Relaxed structures: I4/mmm In(101) on P-6m2 WN(10-10)

7 cells of In(101) on 8 of WN(10-10), with [1-3-1] along [1-210]; the film is strained by −0.5% and −1.0% in the plane and +1.4% along its normal. The learned potential PET-MAD placed the film on the substrate, for up to three pairs of terminations. DFT then relaxed up to 6 Å on each side of the interface, with the rest of the substrate held and the rest of the film rigid, and the same atoms of each slab alone.

The interface (In35N40W40), relaxed in r2SCAN+rVV10:
115
Lattice="-5.6898 0 0 -2.8449 -11.5511 0 0 0 38.4" pbc="T T F"
W -5.689 -8.666 7.218
W -2.845 -8.666 7.218
W -5.689 -5.778 7.218
W -2.845 -5.778 7.218
W -5.689 -2.89 7.218
W -2.845 -2.89 7.218
W -5.689 -0.003 7.218
W -2.845 -0.003 7.218
N -7.111 -10.109 7.929
N -4.266 -10.109 7.929
N -7.111 -7.221 7.929
N -4.266 -7.221 7.929
N -4.266 -4.334 7.929
N -1.422 -4.334 7.929
N -4.266 -1.446 7.929
N -1.422 -1.446 7.929
W -7.114 -8.665 9.584
W -4.269 -8.665 9.584
W -4.269 -5.777 9.584
W -1.424 -5.777 9.584
W -4.269 -2.889 9.584
W -1.424 -2.889 9.584
W -4.269 -0.002 9.584
W -1.424 -0.002 9.584
N -5.69 -10.106 10.428
N -2.845 -10.106 10.428
N -5.69 -7.218 10.428
N -2.845 -7.218 10.428
N -5.69 -4.33 10.428
N -2.845 -4.33 10.428
N -5.69 -1.442 10.428
N -2.845 -1.442 10.428
W -5.69 -8.663 12.062
W -2.845 -8.663 12.062
W -5.69 -5.776 12.062
W -2.845 -5.776 12.062
W -5.69 -2.888 12.062
W -2.845 -2.888 12.062
W -2.845 0 12.062
W 0 0 12.062
N -7.112 -10.107 12.883
N -4.267 -10.107 12.883
N -7.112 -7.219 12.883
N -4.267 -7.219 12.883
N -4.267 -4.332 12.883
N -1.422 -4.332 12.883
N -4.267 -1.444 12.883
N -1.422 -1.444 12.883
W -7.115 -8.664 14.543
W -4.266 -8.663 14.539
W -4.265 -5.774 14.543
W -1.427 -5.775 14.539
W -4.269 -2.886 14.544
W -1.423 -2.887 14.534
W -4.27 0 14.544
W -1.421 0.001 14.534
N -5.686 -10.11 15.309
N -2.85 -10.11 15.306
N -5.69 -7.219 15.309
N -2.846 -7.22 15.308
N -5.695 -4.331 15.307
N -2.842 -4.325 15.308
N -5.697 -1.444 15.304
N -2.84 -1.441 15.306
W -5.693 -8.668 16.961
W -2.842 -8.665 16.96
W -5.687 -5.776 16.96
W -2.848 -5.775 16.96
W -5.681 -2.888 16.961
W -2.853 -2.886 16.965
W -5.681 -0.003 16.962
W -2.854 -0.004 16.965
N -7.113 -10.128 17.726
N -4.268 -10.092 17.741
N -7.113 -7.247 17.738
N -4.268 -7.195 17.737
N -1.423 -4.35 17.741
N -4.269 -4.313 17.726
N -4.269 -1.445 17.715
N -1.422 -1.445 17.74
In -7.075 -11.293 20.066
In -4.228 -9.745 20.09
In -7.084 -7.972 20.083
In -4.229 -6.492 20.081
In -1.392 -4.718 20.092
In -4.227 -3.171 20.063
In -1.384 -1.456 20.092
In -7.316 -11.335 23.167
In -4.469 -9.676 23.176
In -7.317 -8.041 23.174
In -4.47 -6.373 23.173
In -1.627 -4.74 23.177
In -4.47 -3.078 23.165
In -1.626 -1.434 23.178
In -3.648 -11.249 25.925
In -6.493 -9.599 25.925
In -3.648 -7.949 25.925
In -6.493 -6.299 25.925
In -3.648 -4.649 25.925
In -0.803 -2.998 25.925
In -3.648 -1.348 25.925
In -5.555 -11.238 28.599
In -2.71 -9.588 28.599
In -5.555 -7.938 28.599
In -2.71 -6.287 28.599
In -5.555 -4.637 28.599
In -2.71 -2.987 28.599
In -5.555 -1.337 28.599
In -7.461 -11.219 31.326
In -4.616 -9.569 31.326
In -7.461 -7.918 31.326
In -4.616 -6.268 31.326
In -1.771 -4.618 31.326
In -4.616 -2.968 31.326
In -1.771 -1.318 31.326

The strained slab of I4/mmm In(101) alone (In35), relaxed in r2SCAN+rVV10:
35
Lattice="-5.6898 0 0 -2.8449 -11.5511 0 0 0 24" pbc="T T F"
In -5.511 -11.356 6.461
In -2.666 -9.706 6.461
In -5.511 -8.056 6.461
In -2.666 -6.406 6.461
In -5.511 -4.756 6.461
In -2.666 -3.106 6.461
In -5.511 -1.455 6.461
In -7.455 -11.313 9.239
In -4.61 -9.662 9.239
In -7.455 -8.012 9.239
In -4.61 -6.362 9.239
In -1.765 -4.712 9.239
In -4.61 -3.062 9.239
In -1.765 -1.412 9.239
In -3.66 -11.297 11.98
In -6.504 -9.647 11.98
In -3.66 -7.997 11.98
In -6.505 -6.346 11.98
In -3.66 -4.696 11.98
In -0.815 -3.046 11.98
In -3.66 -1.396 11.98
In -5.567 -11.286 14.654
In -2.722 -9.636 14.654
In -5.567 -7.985 14.654
In -2.722 -6.335 14.654
In -5.567 -4.685 14.654
In -2.722 -3.035 14.654
In -5.567 -1.385 14.654
In -7.473 -11.266 17.381
In -4.628 -9.616 17.381
In -7.473 -7.966 17.381
In -4.628 -6.316 17.381
In -1.783 -4.666 17.381
In -4.628 -3.016 17.381
In -1.783 -1.365 17.381
